Relaxed surfaces of Si13Hf12 (Pmmn)

Miller indices refer to the conventional cell with roughly a = 3.7 Å, b = 3.7 Å, c = 61.2 Å. A slab's termination, or an adsorbate's site, needn't be the most stable one. Unless it was free, the lattice is the bulk crystal's, which may come from another functional.

A (113) slab (96 Hf and 104 Si atoms), relaxed in r2SCAN with the first 106 atoms held:
200
Lattice="5.2376 0 0 2.5891 61.7057 0 0 0 28.8766" pbc="T T F"
Si 3.958 52.006 11.708
Si 0.055 1.014 11.763
Si 6.587 32.217 11.808
Hf 6.577 52.654 11.791
Si 3.978 12.429 11.908
Hf 3.968 32.873 11.892
Hf 1.359 13.085 11.992
Hf 3.958 54.693 12.052
Si 6.577 55.333 12.135
Hf 6.587 34.892 12.151
Si 3.968 35.549 12.235
Hf 3.978 15.105 12.251
Si 1.359 15.761 12.336
Si 2.654 46.974 12.382
Si 5.282 27.186 12.482
Hf 5.272 47.629 12.466
Si 2.673 7.402 12.583
Hf 2.663 27.843 12.566
Hf 5.292 8.051 12.666
Hf 2.654 49.653 12.726
Si 3.958 59.698 12.695
Si 6.577 59.712 12.697
Hf 5.282 29.862 12.825
Si 5.272 50.303 12.809
Hf 2.673 10.076 12.926
Si 2.663 30.519 12.91
Si 5.292 10.73 13.01
Si 6.587 41.944 13.056
Hf 3.968 42.6 13.14
Si 3.978 22.156 13.156
Hf 1.359 22.812 13.241
Si 1.369 2.372 13.257
Hf 3.988 3.012 13.339
Hf 6.587 44.62 13.4
Hf 3.978 24.832 13.5
Si 3.968 45.275 13.484
Hf 1.369 5.05 13.601
Si 1.359 25.488 13.584
Si 2.654 56.691 13.629
Si 3.988 5.699 13.684
Si 5.282 36.914 13.731
Hf 5.272 57.459 13.728
Si 2.673 17.126 13.831
Hf 2.663 37.57 13.815
Hf 5.292 17.782 13.915
Hf 5.282 39.589 14.074
Hf 2.673 19.801 14.174
Si 2.663 40.245 14.158
Si 5.292 20.458 14.259
Si 6.587 51.672 14.305
Hf 2.654 61.618 14.262
Si 2.683 0.68 14.36
Si 3.978 31.883 14.405
Hf 3.968 52.321 14.388
Si 1.369 12.096 14.505
Hf 6.597 32.54 14.489
Hf 3.988 12.751 14.59
Hf 6.587 54.359 14.65
Hf 3.978 34.559 14.749
Si 3.968 54.999 14.732
Hf 1.369 14.771 14.849
Si 6.597 35.215 14.833
Si 3.988 15.428 14.933
Si 5.282 46.641 14.979
Si 2.673 26.853 15.079
Hf 2.663 47.295 15.063
Si 5.302 7.068 15.18
Hf 5.292 27.509 15.164
Hf 2.683 7.718 15.264
Hf 5.282 49.32 15.323
Si 3.968 59.379 15.294
Si 6.587 59.365 15.292
Hf 2.673 29.528 15.423
Si 2.663 49.969 15.407
Hf 5.302 9.742 15.523
Si 5.292 30.185 15.507
Si 2.683 10.397 15.607
Si 3.978 41.61 15.654
Hf 6.597 42.266 15.738
Si 1.369 21.822 15.754
Hf 3.988 22.479 15.838
Si 3.998 2.038 15.855
Hf 1.379 2.678 15.937
Hf 3.978 44.286 15.997
Hf 1.369 24.498 16.097
Si 6.597 44.942 16.081
Hf 3.998 4.717 16.198
Si 3.988 25.155 16.182
Si 5.282 56.358 16.227
Si 1.379 5.365 16.282
Si 2.673 36.58 16.328
Hf 2.663 57.125 16.325
Si 5.302 16.792 16.428
Hf 5.292 37.237 16.412
Hf 2.683 17.449 16.513
Hf 2.673 39.255 16.672
Hf 5.302 19.468 16.772
Si 5.292 39.912 16.756
Si 2.683 20.124 16.856
Si 3.978 51.339 16.903
Hf 5.282 61.285 16.859
Si 0.074 0.347 16.958
Si 1.369 31.55 17.003
Hf 6.597 51.987 16.986
Si 3.998 11.763 17.103
Hf 3.988 32.206 17.087
Si 6.717 60.18 7.815
Si 4.103 60.464 7.855
Si 2.627 57.429 8.282
Hf 5.25 58.135 8.669
Si 2.661 1.346 9.004
Si 6.544 52.415 8.974
Hf 0.043 0.537 9.172
Hf 3.977 53.016 9.313
Si 3.993 55.695 9.297
Hf 6.61 55.101 9.498
Si 5.24 47.376 9.649
Si 2.676 50.653 9.938
Hf 2.676 47.984 9.987
Hf 5.296 50.056 10.17
Si 3.938 60.016 10.229
Si 6.561 60.03 10.228
Si 3.935 42.339 10.324
Si 4.026 2.755 10.429
Si 6.607 45.62 10.62
Hf 6.607 42.945 10.663
Hf 1.401 3.285 10.777
Hf 3.99 45.02 10.846
Si 1.326 6.04 10.968
Si 2.625 37.268 11.017
Hf 3.99 5.359 11.12
Si 5.225 17.468 11.111
Si 5.241 56.971 11.055
Hf 2.64 57.751 11.146
Hf 5.288 37.892 11.339
Si 5.299 40.573 11.288
Hf 2.654 18.13 11.446
Si 2.61 20.814 11.542
Hf 2.679 39.973 11.523
Hf 2.682 0.285 11.688
Hf 5.276 20.088 11.699
Hf 3.971 54.044 17.115
Hf 1.381 12.43 17.207
Hf 6.624 34.234 17.372
Si 4.025 34.914 17.417
Hf 4.013 14.451 17.472
Si 1.418 15.137 17.519
Si 6.634 54.691 17.457
Hf 5.267 46.914 17.614
Si 5.305 26.527 17.667
Si 2.745 6.69 17.754
Hf 2.69 27.184 17.781
Hf 2.658 48.998 17.801
Hf 5.343 7.376 17.865
Si 2.648 46.317 17.85
Hf 5.324 29.206 18.048
Hf 2.727 9.399 18.123
Si 2.725 29.888 18.092
Si 5.322 49.618 18.118
Si 5.366 10.097 18.187
Si 4.046 21.453 18.323
Hf 3.958 41.869 18.29
Hf 3.999 2.339 18.405
Hf 1.406 22.142 18.435
Si 6.579 41.272 18.516
Hf 6.576 43.945 18.475
Si 1.423 1.645 18.554
Hf 4.029 24.16 18.696
Hf 1.389 4.405 18.753
Si 1.43 24.859 18.758
Si 4.011 44.55 18.813
Hf 2.667 36.841 18.966
Si 4.004 4.925 19.128
Hf 5.293 17.041 19.074
Si 5.288 36.247 19.197
Hf 5.277 38.913 19.153
Si 2.678 16.481 19.305
Hf 2.683 19.207 19.344
Si 2.711 39.516 19.489
Hf 1.369 31.815 19.643
Hf 4.006 12.032 19.742
Si 5.304 19.694 19.696
Hf 3.983 33.889 19.815
Hf 1.371 14.107 19.915
Si 3.99 31.221 19.872
Si 1.386 11.433 19.965
Si 6.656 34.489 20.174
Hf 2.718 7.085 20.333
Si 4.045 14.711 20.27
Hf 5.311 26.789 20.31
Si 5.393 6.37 20.506
Si 2.691 26.194 20.537
Hf 2.687 28.862 20.493
Hf 5.336 9.042 20.579
Si 5.36 29.463 20.85
Si 2.774 9.683 20.935
Hf 4.01 21.852 20.903
Si 1.447 21.144 21.081
Hf 1.4 23.809 21.154
Si 4.076 24.451 21.508

A (112) slab (96 Hf and 104 Si atoms), relaxed in r2SCAN with the first 73 atoms held:
200
Lattice="5.2376 0 0 -0.0198 61.4272 0 0 0 25.2131" pbc="T T F"
Hf 3.958 35.72 10.615
Si 2.644 51.145 10.621
Hf 1.349 6.19 10.716
Hf 2.654 20.951 10.665
Si 0.035 21.611 10.722
Si 1.339 36.38 10.671
Si 3.968 6.841 10.772
Si 3.958 42.804 11.221
Si 0.025 57.562 11.17
Hf 2.644 58.333 11.236
Si 1.349 13.267 11.322
Si 2.654 28.035 11.271
Hf 0.035 28.695 11.328
Hf 1.339 43.463 11.277
Hf 3.968 13.926 11.378
Hf 2.654 30.723 11.501
Hf 3.958 45.492 11.451
Si 1.339 46.15 11.507
Hf 0.045 1.085 11.593
Hf 1.349 15.955 11.552
Si 3.968 16.614 11.608
Si 0.035 31.383 11.558
Si 2.663 1.855 11.659
Si 2.654 37.807 12.107
Si 3.958 52.576 12.057
Hf 1.339 53.228 12.113
Si 0.045 8.273 12.208
Si 1.349 23.038 12.158
Hf 3.968 23.697 12.214
Hf 0.035 38.466 12.164
Hf 2.663 8.925 12.264
Hf 2.654 40.494 12.337
Hf 3.958 55.276 12.288
Si 1.339 55.919 12.343
Hf 0.045 10.959 12.438
Hf 1.349 25.726 12.388
Si 3.968 26.385 12.444
Si 0.035 41.154 12.394
Si 2.663 11.616 12.495
Si 1.339 60.318 12.72
Si 3.958 60.304 12.719
Si 2.654 47.578 12.944
Si 0.045 18.041 13.044
Si 1.349 32.809 12.994
Hf 0.035 48.236 13
Si 3.978 3.276 13.095
Hf 2.663 18.7 13.101
Hf 3.968 33.469 13.05
Hf 1.359 3.919 13.15
Hf 1.349 35.497 13.224
Hf 2.654 50.269 13.174
Si 0.035 50.922 13.23
Hf 3.978 5.966 13.325
Hf 0.045 20.728 13.274
Si 2.663 21.388 13.331
Si 3.968 36.157 13.28
Si 1.359 6.618 13.381
Si 1.349 42.58 13.83
Si 2.654 57.339 13.779
Hf 0.035 58.11 13.845
Si 3.978 13.044 13.931
Si 0.045 27.812 13.881
Hf 2.663 28.471 13.937
Hf 3.968 43.24 13.887
Hf 1.359 13.702 13.987
Hf 0.045 30.5 14.111
Hf 1.349 45.269 14.06
Si 3.968 45.927 14.117
Hf 2.673 0.861 14.203
Hf 3.978 15.731 14.161
Si 1.359 16.391 14.217
Si 2.663 31.159 14.167
Si 0.055 1.632 14.269
Si 1.282 33.286 7.634
Si 2.594 48.055 7.583
Si 3.957 3.695 7.747
Si 5.216 18.515 7.685
Si 1.446 60.688 7.787
Si 4.114 60.878 7.825
Si 3.914 36.611 7.926
Hf 0.033 48.71 7.916
Si -0.006 51.381 7.876
Si 1.314 7.031 8.02
Hf 2.654 19.17 8.017
Si 2.609 21.841 7.976
Hf 3.958 33.941 7.967
Hf 1.379 4.345 8.07
Hf 1.35 35.908 8.118
Hf 2.669 50.679 8.067
Hf 3.991 6.33 8.226
Hf 0.045 21.137 8.168
Si 2.663 57.786 8.423
Si 0.007 28.301 8.529
Si 1.312 43.07 8.478
Si 3.941 13.527 8.581
Si 3.972 46.357 8.634
Si 0.079 1.961 8.746
Si 1.36 16.816 8.735
Si 2.664 31.588 8.685
Hf 0.042 58.59 8.727
Hf 2.68 28.924 8.838
Hf 3.986 43.693 8.787
Hf 1.377 14.151 8.887
Hf 0.045 31 8.934
Hf 1.353 45.77 8.883
Hf 2.688 1.358 9.029
Hf 3.979 16.228 8.985
Si 1.376 52.886 9.193
Si 2.691 8.554 9.34
Si 3.99 23.343 9.302
Si 0.056 38.113 9.252
Si 2.679 41.348 9.514
Hf 3.998 53.388 9.531
Si 4.019 56.127 9.488
Si 0.07 11.802 9.617
Hf 1.374 23.851 9.63
Si 1.374 26.58 9.566
Hf 2.678 38.62 9.58
Hf 0.077 9.065 9.672
Hf 1.394 55.577 9.718
Hf 3.999 26.026 9.814
Hf 0.065 40.796 9.764
Hf 2.695 11.248 9.865
Si 1.337 60.544 10.202
Si 3.952 60.535 10.219
Si 3.919 33.001 10.407
Hf 1.322 33.685 10.433
Si -0.011 47.771 10.356
Hf 2.631 48.454 10.382
Si 1.313 3.449 10.516
Hf 3.962 4.138 10.543
Si 2.615 18.231 10.457
Hf 0.018 18.915 10.483
Hf 0.034 50.495 10.566
Si 1.384 52.313 14.639
Si 4.021 22.777 14.737
Si 0.088 37.545 14.687
Hf 3.981 52.995 14.719
Si 2.711 8.017 14.789
Hf 1.381 23.466 14.819
Hf 2.685 38.235 14.769
Hf 0.071 8.7 14.87
Hf 0.07 40.263 14.946
Hf 1.357 55.037 14.886
Si 3.998 55.723 14.898
Hf 2.696 10.731 15.049
Hf 4.004 25.494 14.997
Si 1.405 26.19 15.028
Si 2.709 40.959 14.978
Si 0.098 11.423 15.08
Si 1.336 60.071 15.345
Si 3.928 60.064 15.396
Hf 1.323 33.161 15.624
Hf 2.627 47.932 15.575
Hf 3.945 3.641 15.71
Hf 0.019 18.393 15.674
Hf 3.958 35.336 15.803
Si 0.013 47.38 15.822
Hf 0.016 50.112 15.757
Hf 1.338 5.825 15.905
Si 2.642 17.842 15.922
Hf 2.654 20.568 15.853
Si 3.947 32.608 15.873
Si 1.322 3.104 15.958
Si 1.342 35.838 16.138
Si 2.64 50.611 16.1
Si 3.958 6.311 16.25
Si 0.038 21.07 16.188
Hf 2.616 57.768 16.322
Hf 0.04 28.188 16.503
Hf 1.344 42.957 16.453
Hf 3.943 45.035 16.549
Hf 0.056 0.694 16.634
Hf 3.972 13.423 16.553
Hf 2.641 30.263 16.599
Si -0.002 57.123 16.584
Hf 1.335 15.499 16.65
Si 2.659 27.598 16.75
Si 3.963 42.368 16.7
Si 1.353 12.835 16.797
Si 0.076 30.886 16.91
Si 1.378 45.656 16.86
Si 2.68 1.454 16.982
Si 4.008 16.12 16.96
Hf 0.048 38.047 17.249
Hf 1.344 52.834 17.196
Hf 3.981 23.278 17.299
Hf 3.942 54.804 17.343
Hf 2.668 8.52 17.352
Hf 2.674 40.012 17.415
Si 4.02 52.131 17.405
Hf 0.061 10.485 17.521
Si 1.419 22.576 17.505
Hf 1.37 25.243 17.466
Si 2.723 37.345 17.454
Si 0.105 7.821 17.561
Si 0.111 40.669 17.744
Si 1.377 55.481 17.67
Si 2.737 11.139 17.847
Si 4.045 25.9 17.794

A (112) slab (96 Hf and 104 Si atoms), relaxed in r2SCAN with the first 76 atoms held:
200
Lattice="5.2376 0 0 -0.0198 61.4272 0 0 0 25.039" pbc="T T F"
Hf 2.654 11.182 10.49
Si 0.035 11.84 10.547
Si 1.339 26.608 10.496
Si 1.329 60.527 10.771
Si 3.948 60.541 10.772
Si 3.958 33.033 11.046
Si 0.025 47.801 10.996
Si 1.349 3.499 11.147
Si 2.654 18.264 11.096
Hf 1.339 33.692 11.102
Hf 2.644 48.459 11.052
Hf 3.968 4.142 11.202
Hf 0.035 18.924 11.153
Hf 0.025 50.492 11.226
Hf 2.654 20.951 11.326
Hf 3.958 35.72 11.276
Si 1.339 36.38 11.332
Si 2.644 51.145 11.282
Hf 1.349 6.19 11.377
Si 3.968 6.841 11.433
Si 0.035 21.611 11.383
Si 0.025 57.562 11.831
Si 2.654 28.035 11.933
Si 3.958 42.804 11.882
Hf 1.339 43.463 11.939
Hf 2.644 58.333 11.897
Si 1.349 13.267 11.983
Hf 3.968 13.926 12.039
Hf 0.035 28.695 11.989
Hf 3.958 45.492 12.112
Hf 1.349 15.955 12.213
Hf 2.654 30.723 12.163
Si 0.035 31.383 12.219
Si 1.339 46.15 12.169
Hf 0.045 1.085 12.255
Si 2.663 1.855 12.321
Si 3.968 16.614 12.269
Si 3.958 52.576 12.719
Si 1.349 23.038 12.819
Si 2.654 37.807 12.769
Hf 0.035 38.466 12.825
Hf 1.339 53.228 12.774
Si 0.045 8.273 12.87
Hf 2.663 8.925 12.926
Hf 3.968 23.697 12.876
Hf 3.958 55.276 12.95
Hf 1.349 25.726 13.049
Hf 2.654 40.494 12.999
Si 1.339 55.919 13.005
Hf 0.045 10.959 13.1
Si 3.968 26.385 13.106
Si 0.035 41.154 13.055
Si 2.663 11.616 13.156
Si 1.339 60.318 13.381
Si 3.958 60.304 13.38
Si 2.654 47.578 13.605
Si 0.045 18.041 13.706
Si 1.349 32.809 13.655
Hf 3.968 33.469 13.712
Hf 0.035 48.236 13.661
Si 3.978 3.276 13.756
Hf 1.359 3.919 13.811
Hf 2.663 18.7 13.762
Hf 2.654 50.269 13.835
Hf 0.045 20.728 13.936
Hf 1.349 35.497 13.885
Si 3.968 36.157 13.942
Si 0.035 50.922 13.891
Hf 3.978 5.966 13.987
Si 1.359 6.618 14.042
Si 2.663 21.388 13.992
Si 2.654 57.339 14.44
Si 0.045 27.812 14.542
Si 1.349 42.58 14.491
Hf 3.968 43.24 14.548
Hf 0.035 58.11 14.506
Si 2.577 38.292 7.419
Si 3.9 53.082 7.371
Si 5.226 8.738 7.512
Si 1.284 23.516 7.461
Hf 0.014 38.949 7.747
Si 5.203 41.616 7.708
Hf 1.34 53.737 7.706
Si 1.325 56.412 7.67
Hf 2.665 9.396 7.838
Si 2.614 12.067 7.8
Hf 3.96 24.171 7.793
Si 3.916 26.841 7.752
Hf 1.352 26.138 7.943
Hf 2.641 40.914 7.914
Hf 3.985 55.711 7.877
Hf 0.05 11.363 7.995
Si 1.31 33.303 8.304
Si 2.617 48.081 8.253
Si 3.97 3.741 8.411
Si 0.008 18.53 8.354
Si 0.044 51.373 8.407
Si 1.462 60.662 8.365
Si 4.078 60.8 8.376
Si 2.666 21.818 8.51
Si 3.963 36.593 8.463
Si 1.376 7.04 8.559
Hf 3.983 33.927 8.614
Hf 0.051 48.702 8.566
Hf 1.391 4.367 8.719
Hf 2.681 19.154 8.663
Hf 1.344 36.003 8.71
Hf 2.662 50.784 8.656
Hf 3.997 6.452 8.813
Hf 0.047 21.23 8.759
Si 1.346 43.124 9.025
Si 2.692 57.914 8.974
Si 3.992 13.57 9.127
Si 0.058 28.343 9.077
Si 2.679 31.58 9.34
Si 3.981 46.355 9.285
Hf 0.065 58.512 9.294
Si 1.376 16.808 9.39
Hf 2.679 28.85 9.406
Hf 3.968 43.626 9.36
Si 0.1 2.05 9.455
Hf 1.376 14.078 9.456
Hf 1.367 45.802 9.537
Hf 2.715 1.345 9.65
Hf 3.999 16.255 9.639
Hf 0.065 31.026 9.589
Si 1.298 52.773 10.133
Si 3.921 23.231 10.232
Si 5.216 38.001 10.185
Hf 2.618 38.698 10.217
Hf 3.938 53.454 10.168
Si 2.621 8.458 10.277
Hf 0.024 9.141 10.309
Hf 1.324 23.914 10.259
Hf 3.965 25.953 10.441
Hf 0.003 40.726 10.394
Hf 1.325 55.497 10.353
Si 3.914 56.186 10.435
Si 2.6 41.416 10.476
Si 4.021 13.007 14.561
Hf 1.382 13.696 14.645
Hf 2.656 28.467 14.597
Hf 1.366 45.274 14.73
Hf 2.664 0.916 14.82
Hf 4.004 15.724 14.822
Hf 0.06 30.506 14.779
Si 2.701 31.189 14.806
Si 4.006 45.957 14.756
Si 0.072 1.684 14.882
Si 1.405 16.42 14.854
Hf 3.92 52.918 15.345
Hf 1.319 23.395 15.449
Hf 2.622 38.164 15.399
Hf 0.021 8.627 15.501
Hf 1.303 55.111 15.521
Hf 3.943 25.571 15.632
Si 0.009 37.611 15.647
Hf 0.01 40.34 15.582
Si 1.304 52.378 15.607
Si 2.644 8.08 15.744
Hf 2.653 10.803 15.679
Si 3.943 22.841 15.698
Si 2.631 40.847 15.909
Si 3.917 55.603 15.856
Si 0.038 11.302 16.014
Si 1.326 26.077 15.961
Si 1.329 60.114 15.972
Si 3.936 60.112 15.975
Hf 2.642 47.955 16.23
Hf 0.04 18.419 16.328
Hf 1.337 33.19 16.279
Hf 0.005 50.032 16.327
Hf 3.951 3.662 16.359
Hf 2.639 20.495 16.425
Hf 3.94 35.266 16.375
Hf 1.333 5.755 16.483
Si 3.955 32.602 16.528
Si 0.023 47.37 16.476
Si 1.324 3.092 16.615
Si 2.659 17.83 16.575
Si 2.678 50.651 16.635
Si 0.074 21.118 16.734
Si 1.376 35.889 16.684
Si 4.004 6.359 16.789
Hf 2.657 57.884 16.918
Hf 1.337 43.051 17.045
Hf 3.981 13.51 17.123
Hf 0.032 28.282 17.095
Si 0.039 57.06 17.143
Hf 2.662 30.249 17.246
Si 4.011 42.349 17.236
Hf 3.966 45.019 17.196
Hf 0.056 0.709 17.254
Si 1.418 12.809 17.332
Hf 1.37 15.475 17.292
Si 2.706 27.58 17.287
Si 1.405 45.672 17.53
Si 2.678 1.416 17.618
Si 4.045 16.131 17.62
Si 0.1 30.905 17.578

A (111) slab (96 Hf and 104 Si atoms), relaxed in r2SCAN:
200
Lattice="5.2376 0 0 2.6089 61.2595 0 0 0 25.2863" pbc="T T F"
Si 6.488 33.819 7.449
Si 2.658 2.872 7.497
Si 3.875 37.138 7.591
Si 5.226 9.29 7.691
Hf 5.286 2.074 7.815
Si 2.599 12.613 7.828
Hf 3.927 34.483 7.757
Hf 6.551 36.45 7.833
Si 6.499 43.588 7.847
Hf 2.664 9.954 7.99
Si 3.883 46.914 7.979
Hf 5.277 11.928 8.073
Si 5.209 19.069 8.087
Hf 3.938 44.253 8.148
Si 2.588 22.396 8.22
Hf 6.559 46.227 8.225
Si 6.519 53.391 8.243
Hf 2.648 19.735 8.388
Si 3.935 56.735 8.401
Hf 5.265 21.708 8.464
Si 5.215 28.889 8.485
Hf 3.96 54.056 8.55
Si 2.634 32.172 8.56
Hf 6.598 56.035 8.65
Si 4.008 4.41 8.674
Si 1.373 7.625 8.78
Hf 2.652 29.519 8.796
Hf 5.252 31.598 8.83
Si 5.253 38.702 8.821
Si 2.638 41.927 8.947
Si 3.99 61.108 8.872
Si 6.615 61.12 8.85
Hf 1.383 4.902 9.005
Hf 3.991 7.106 9.073
Si 3.973 14.179 9.06
Hf 2.634 39.211 9.143
Si 1.35 17.406 9.185
Hf 5.256 41.392 9.227
Si 5.259 48.483 9.208
Si 2.652 51.717 9.33
Hf 1.353 14.689 9.381
Si 3.964 23.966 9.449
Hf 3.968 16.871 9.466
Hf 2.64 48.994 9.53
Si 1.344 27.2 9.565
Hf 5.272 51.181 9.612
Si 5.303 58.244 9.654
Hf 1.345 24.477 9.771
Hf 3.966 26.666 9.86
Hf 2.677 58.921 9.958
Hf 2.662 1.981 10.176
Si 3.891 33.651 10.247
Hf 6.53 34.34 10.227
Si 5.252 2.779 10.265
Hf 3.915 36.376 10.317
Si 6.512 37.059 10.38
Si 2.617 9.139 10.478
Hf 5.259 9.817 10.474
Hf 2.635 11.856 10.555
Si 5.23 12.536 10.619
Si 3.895 43.433 10.635
Hf 6.536 44.119 10.625
Hf 3.918 46.156 10.705
Si 6.515 46.839 10.77
Si 2.606 18.912 10.875
Hf 5.247 19.599 10.865
Hf 2.627 21.636 10.945
Si 5.224 22.32 11.01
Si 3.908 53.212 11.024
Hf 6.547 53.888 11.022
Hf 3.93 55.935 11.11
Si 6.517 56.626 11.187
Si 2.606 28.699 11.272
Hf 5.248 29.378 11.253
Si 3.921 61.039 11.342
Si 6.598 61.056 11.345
Hf 2.628 31.41 11.371
Si 5.251 32.069 11.445
Hf 3.958 4.864 11.527
Si 1.357 4.225 11.561
Hf 1.344 6.923 11.608
Si 3.968 7.565 11.683
Si 2.63 38.522 11.708
Hf 5.244 39.181 11.683
Hf 2.626 41.208 11.76
Si 5.25 41.863 11.839
Si 1.345 14.002 11.947
Hf 3.958 14.66 11.922
Hf 1.338 16.687 11.999
Si 3.962 17.342 12.079
Si 2.631 48.304 12.095
Hf 5.245 48.961 12.071
Hf 2.628 50.993 12.151
Si 5.25 51.637 12.228
Si 1.344 23.784 12.333
Hf 3.956 24.445 12.312
Hf 1.337 26.472 12.384
Si 3.958 27.129 12.481
Si 2.636 58.085 12.496
Hf 5.246 58.858 12.458
Hf 5.269 1.842 12.829
Si 2.641 2.615 12.79
Si 6.557 33.571 12.806
Hf 3.941 34.228 12.903
Hf 6.559 36.255 12.974
Si 3.934 36.916 12.953
Si 5.265 9.063 13.058
Hf 2.649 9.706 13.135
Hf 5.27 11.739 13.216
Si 2.646 12.395 13.191
Si 6.553 43.358 13.208
Hf 3.94 44.013 13.287
Si 3.932 46.698 13.339
Si 5.265 18.837 13.447
Hf 6.557 46.04 13.364
Hf 2.652 19.492 13.526
Hf 5.271 21.519 13.604
Si 2.647 22.178 13.579
Si 6.547 53.135 13.604
Hf 3.933 53.777 13.678
Si 3.921 56.475 13.726
Si 5.264 28.631 13.841
Hf 6.557 55.836 13.759
Hf 2.65 29.29 13.916
Si 3.965 60.92 13.944
Si 6.526 60.903 13.942
Hf 5.267 31.322 14.033
Si 2.671 32.001 14.014
Si 3.998 4.074 14.1
Hf 1.347 4.765 14.176
Hf 3.968 6.812 14.264
Si 1.369 7.487 14.262
Si 5.291 38.38 14.277
Hf 2.65 39.064 14.341
Hf 5.268 41.101 14.421
Si 2.671 41.788 14.412
Si 4 13.861 14.517
Hf 1.36 14.544 14.581
Hf 3.979 16.581 14.661
Si 1.383 17.267 14.651
Si 5.285 48.164 14.667
Hf 2.642 48.844 14.732
Hf 5.256 50.883 14.813
Si 2.661 51.561 14.808
Si 4.003 23.641 14.906
Hf 1.362 24.324 14.969
Si 1.386 27.049 15.039
Si 5.263 57.921 15.021
Hf 3.984 26.36 15.059
Hf 2.615 58.719 15.111
Hf 2.6 1.779 15.328
Hf 6.549 34.033 15.426
Hf 3.933 36.223 15.515
Si 5.212 2.456 15.632
Hf 5.243 9.518 15.675
Si 3.933 33.5 15.721
Hf 2.637 11.706 15.757
Si 6.551 36.734 15.837
Hf 6.547 43.829 15.82
Hf 3.924 46.01 15.906
Si 2.625 8.983 15.956
Si 5.256 12.217 16.079
Hf 5.259 19.308 16.059
Hf 2.643 21.489 16.144
Si 3.927 43.293 16.101
Si 6.542 46.521 16.227
Hf 6.524 53.594 16.213
Si 2.639 18.773 16.339
Hf 3.894 55.798 16.281
Si 6.509 60.839 16.436
Si 3.896 60.851 16.415
Si 5.261 21.998 16.465
Hf 5.263 29.102 16.457
Hf 2.625 31.181 16.491
Si 3.905 53.075 16.506
Hf 3.917 4.664 16.636
Si 6.506 56.29 16.613
Hf 1.317 6.644 16.737
Si 2.643 28.527 16.726
Si 5.3 31.811 16.801
Hf 5.25 38.991 16.822
Si 1.342 3.965 16.885
Hf 2.63 40.965 16.898
Si 3.996 7.309 17.043
Hf 3.956 14.473 17.061
Hf 1.339 16.447 17.138
Si 2.689 38.304 17.066
Si 5.306 41.631 17.199
Hf 5.238 48.772 17.213
Si 1.394 13.786 17.307
Hf 2.614 50.746 17.296
Si 4.016 17.112 17.44
Hf 3.964 24.249 17.453
Hf 1.351 26.217 17.53
Si 2.678 48.087 17.458
Hf 5.229 58.625 17.471
Si 5.289 51.41 17.595
Si 1.403 23.561 17.695
Si 4.027 26.881 17.837
Si 2.62 57.827 17.789
